Relaxed surfaces of Ti3N4K (P3m1)

Miller indices refer to the conventional cell with roughly a = 3.0 Å, c = 11.3 Å. A slab's termination, or an adsorbate's site, needn't be the most stable one. Unless it was free, the lattice is the bulk crystal's, which may come from another functional.

A (0001) slab (2 K, 8 N and 6 Ti atoms), relaxed in r2SCAN with the first 6 atoms held:
16
Lattice="3.0254 0 0 0 5.2401 0 0 0 26.8567" pbc="T T F"
N 1.513 0.873 12.293
N 0 3.493 12.293
Ti 0 0 13.498
Ti 1.513 2.62 13.498
N 0 1.747 14.704
N 1.513 4.367 14.704
K 1.513 4.465 7.923
N 1.513 2.64 10.003
N 0 5.217 10.022
Ti 0 1.739 10.808
Ti 1.513 4.357 10.992
Ti 1.513 0.865 16.051
Ti 0 3.508 16.127
N 0 0.014 16.962
N 1.513 2.608 16.996
K 0 1.706 19.011

A (01-12) slab (5 K, 20 N and 15 Ti atoms), relaxed in r2SCAN with the first 15 atoms held:
40
Lattice="3.0254 0 0 0 12.4529 0 0 0 26.8763" pbc="T T F"
N 1.513 1.468 11.347
Ti 0 3.048 11.576
K 0 6.537 11.884
N 1.513 4.284 11.966
N 0 9.287 12.534
Ti 1.513 10.507 12.93
N 0 12.101 13.153
Ti 1.513 1.109 13.439
N 0 2.57 13.724
Ti 1.513 4.151 13.953
N 0 5.387 14.343
K 1.513 7.64 14.26
N 1.513 10.389 14.91
Ti 0 11.61 15.307
N 1.513 0.751 15.53
N 0 7.317 7.744
Ti 1.513 8.307 8.203
K 1.513 5.131 8.425
N 0 10.04 8.506
Ti 1.513 11.311 8.878
N 0 0.32 9.014
Ti 1.513 1.814 9.416
N 0 3.044 9.516
N 1.513 8.185 10.189
Ti 0 9.325 10.57
N 1.513 11.003 10.8
Ti 0 0.012 11.145
Ti 0 2.211 15.74
N 1.513 3.699 16.095
Ti 0 5.313 16.311
N 1.513 6.519 16.81
K 0 8.946 17.228
N 0 11.608 17.321
Ti 1.513 0.362 17.463
N 0 1.874 17.875
Ti 1.513 3.296 18.001
N 0 4.612 18.397
Ti 1.513 6.214 18.741
N 0 7.169 19.444
K 1.513 8.488 21.12
